Relaxed structures from a DFT study of gaseous WOF; name: fluorooxotungsten

They can include metastable forms and fragments. An ion may have rearranged or come apart. Learned potentials proposed many of the starting structures.

The neutral form of WOF (1 F, 1 O and 1 W atoms, quartet), relaxed in ωB97X-D3(BJ):
3
pbc="F F F"
W -0.073 0.305 -0.189
O -0.754 0.802 1.277
F 0.827 -1.107 -1.088

The cation of WOF (1 F, 1 O and 1 W atoms, charge +1, triplet), relaxed in ωB97X-D3(BJ):
3
pbc="F F F"
W -0.066 0.513 -0.38
O -0.64 0.568 1.156
F 0.706 -1.081 -0.776

The anion of WOF (1 F, 1 O and 1 W atoms, charge -1, triplet), relaxed in ωB97X-D3(BJ):
3
pbc="F F F"
W -0.183 0.005 -0.025
O -0.795 1.051 1.207
F 0.978 -1.056 -1.182
